Relaxed crystal structures

As (Cmmm), relaxed in PBE:
{"group": "Cmmm", "cell": {"a": 2.754, "b": 11.479, "c": 2.752}, "sites": [["As", "4i", 0, 0.1095, 0]]}

As (Cmmm), no spin, relaxed in PBE:
{"group": "Cmmm", "cell": {"a": 2.722, "b": 16.625, "c": 2.73}, "sites": [["As", "2a", 0, 0, 0], ["As", "4i", 0, 0.1609, 0]]}
